Relaxed surfaces of W2B2Al (Pmmn)

Miller indices refer to the conventional cell with roughly a = 3.2 Å, b = 3.1 Å, c = 11.2 Å. A slab's termination, or an adsorbate's site, needn't be the most stable one. Unless it was free, the lattice is the bulk crystal's, which may come from another functional.

A (001) slab with H added as an adsorbate (8 Al, 16 B, 1 H and 16 W atoms), relaxed in r2SCAN with the first 24 atoms held:
41
Lattice="0 6.3482 0 -6.2407 -3.1741 0 0 0 24.5097" pbc="T T F"
Al -5.461 -0.794 6.087
Al -2.34 -0.794 6.087
Al -5.461 2.381 6.087
Al -2.34 2.381 6.087
W -3.9 0.794 7.702
W -0.78 0.794 7.702
W -3.9 3.968 7.702
W -0.78 3.968 7.702
B -5.461 -0.794 8.393
B -2.34 -0.794 8.393
B -5.461 2.381 8.393
B -2.34 2.381 8.393
B -3.9 -0.794 9.405
B -3.9 2.381 9.405
B -0.78 2.381 9.405
B -0.78 5.555 9.405
W -5.461 -2.381 10.135
W -5.461 0.794 10.135
W -2.34 0.794 10.135
W -2.34 3.968 10.135
W -3.9 -0.794 11.875
W -3.9 2.381 11.875
W -0.78 2.381 11.875
W -0.78 5.555 11.875
B -5.462 -2.381 12.6
B -5.461 0.793 12.595
B -2.34 0.793 12.594
B -2.339 3.968 12.599
B -3.9 0.793 13.6
B -0.791 0.793 13.607
B -3.9 3.967 13.614
B -0.77 3.967 13.607
W -5.446 -0.8 14.313
W -2.356 -0.801 14.312
W -5.446 2.387 14.313
W -2.354 2.387 14.312
Al -3.899 0.795 15.865
Al -0.772 0.793 15.886
Al -0.791 3.968 15.886
Al -3.9 3.965 16.084
H -3.9 3.965 17.678

A (001) slab (8 Al, 16 B and 16 W atoms), relaxed in HSE06+D4 with the first 24 atoms held:
40
Lattice="0 6.3482 0 -6.2407 -3.1741 0 0 0 24.5097" pbc="T T F"
Al -5.461 -0.794 6.087
Al -2.34 -0.794 6.087
Al -5.461 2.381 6.087
Al -2.34 2.381 6.087
W -3.9 0.794 7.702
W -0.78 0.794 7.702
W -3.9 3.968 7.702
W -0.78 3.968 7.702
B -5.461 -0.794 8.393
B -2.34 -0.794 8.393
B -5.461 2.381 8.393
B -2.34 2.381 8.393
B -3.9 -0.794 9.405
B -3.9 2.381 9.405
B -0.78 2.381 9.405
B -0.78 5.555 9.405
W -5.461 -2.381 10.135
W -5.461 0.794 10.135
W -2.34 0.794 10.135
W -2.34 3.968 10.135
W -3.9 -0.794 11.875
W -3.9 2.381 11.875
W -0.78 2.381 11.875
W -0.78 5.555 11.875
B -5.461 -2.381 12.574
B -5.461 0.794 12.574
B -2.34 0.794 12.574
B -2.34 3.968 12.574
B -3.9 0.794 13.582
B -0.78 0.794 13.582
B -3.9 3.968 13.582
B -0.78 3.968 13.582
W -5.461 -0.794 14.265
W -2.34 -0.794 14.265
W -5.461 2.381 14.265
W -2.34 2.381 14.265
Al -3.9 0.794 15.866
Al -0.78 0.794 15.866
Al -3.9 3.968 15.866
Al -0.78 3.968 15.866

A (001) slab with H added as an adsorbate (8 Al, 16 B, 1 H and 16 W atoms), relaxed in HSE06+D4 with the first 24 atoms held:
41
Lattice="0 6.3482 0 -6.2407 -3.1741 0 0 0 24.5097" pbc="T T F"
Al -5.461 -0.794 6.087
Al -2.34 -0.794 6.087
Al -5.461 2.381 6.087
Al -2.34 2.381 6.087
W -3.9 0.794 7.702
W -0.78 0.794 7.702
W -3.9 3.968 7.702
W -0.78 3.968 7.702
B -5.461 -0.794 8.393
B -2.34 -0.794 8.393
B -5.461 2.381 8.393
B -2.34 2.381 8.393
B -3.9 -0.794 9.405
B -3.9 2.381 9.405
B -0.78 2.381 9.405
B -0.78 5.555 9.405
W -5.461 -2.381 10.135
W -5.461 0.794 10.135
W -2.34 0.794 10.135
W -2.34 3.968 10.135
W -3.9 -0.794 11.875
W -3.9 2.381 11.875
W -0.78 2.381 11.875
W -0.78 5.555 11.875
B -5.462 -2.381 12.576
B -5.459 0.793 12.571
B -2.342 0.793 12.571
B -2.339 3.968 12.576
B -3.9 0.793 13.576
B -0.792 0.793 13.579
B -3.901 3.968 13.588
B -0.768 3.968 13.579
W -5.451 -0.799 14.273
W -2.35 -0.799 14.273
W -5.451 2.386 14.273
W -2.35 2.386 14.273
Al -3.9 0.794 15.83
Al -0.769 0.793 15.841
Al -0.791 3.968 15.841
Al -3.901 3.967 16.028
H -3.9 3.968 17.62
